Relaxed structures: SrGa6

One point defect at a time was put into SrGa6: Sr interstitial; H interstitial. The perfect cell has 28 atoms. Its lattice was held, and the atoms relaxed.

SrGa6 (P4/mmm), relaxed in r2SCAN+SOC:
{"group": "P4/mmm", "cell": {"a": 4.339, "c": 7.757}, "sites": [["Ga", "2h", 0.5, 0.5, 0.1641], ["Ga", "4i", 0, 0.5, 0.3425], ["Sr", "1a", 0, 0, 0]]}

A neutral Sr interstitial in SrGa6 (P4/mmm), 28-atom cell, relaxed in r2SCAN:
{"group": "I4/mmm", "cell": {"a": 8.667, "c": 15.543}, "sites": [["Ga", "4e", 0, 0, 0.165], ["Ga", "4e", 0, 0, 0.3231], ["Ga", "8g", 0, 0.5, 0.174], ["Ga", "16n", 0, 0.2509, 0.0789], ["Ga", "16n", 0, 0.2796, 0.4169], ["Sr", "2b", 0, 0, 0.5], ["Sr", "8f", 0.25, 0.25, 0.25]]}

A neutral Sr interstitial in SrGa6 (P4/mmm), 28-atom cell, relaxed in PBEsol:
{"group": "I4/mmm", "cell": {"a": 8.562, "c": 15.563}, "sites": [["Ga", "4e", 0, 0, 0.1677], ["Ga", "4e", 0, 0, 0.3242], ["Ga", "8g", 0, 0.5, 0.1747], ["Ga", "16n", 0, 0.2491, 0.0788], ["Ga", "16n", 0, 0.2792, 0.4171], ["Sr", "2b", 0, 0, 0.5], ["Sr", "8f", 0.25, 0.25, 0.25]]}

A neutral H interstitial in SrGa6 (P4/mmm), 28-atom cell, relaxed in r2SCAN:
{"group": "I4/mmm", "cell": {"a": 8.667, "c": 15.543}, "sites": [["Ga", "4e", 0, 0, 0.1664], ["Ga", "4e", 0, 0, 0.3301], ["Ga", "8g", 0, 0.5, 0.1682], ["Ga", "16n", 0, 0.2465, 0.4216], ["Ga", "16n", 0, 0.2505, 0.0785], ["H", "2b", 0, 0, 0.5], ["Sr", "8f", 0.25, 0.25, 0.25]]}

A neutral H interstitial in SrGa6 (P4/mmm), 28-atom cell, relaxed in PBEsol:
{"group": "I4/mmm", "cell": {"a": 8.562, "c": 15.563}, "sites": [["Ga", "4e", 0, 0, 0.1681], ["Ga", "4e", 0, 0, 0.3289], ["Ga", "8g", 0, 0.5, 0.1698], ["Ga", "16n", 0, 0.2473, 0.4216], ["Ga", "16n", 0, 0.2505, 0.0785], ["H", "2b", 0, 0, 0.5], ["Sr", "8f", 0.25, 0.25, 0.25]]}

A neutral H interstitial in SrGa6 (P4/mmm), 28-atom cell, relaxed in r2SCAN+SOC:
{"group": "I4/mmm", "cell": {"a": 8.677, "c": 15.513}, "sites": [["Ga", "4e", 0, 0, 0.1664], ["Ga", "4e", 0, 0, 0.3299], ["Ga", "8g", 0, 0.5, 0.1682], ["Ga", "16n", 0, 0.2462, 0.4215], ["Ga", "16n", 0, 0.2505, 0.0786], ["H", "2b", 0, 0, 0.5], ["Sr", "8f", 0.25, 0.25, 0.25]]}
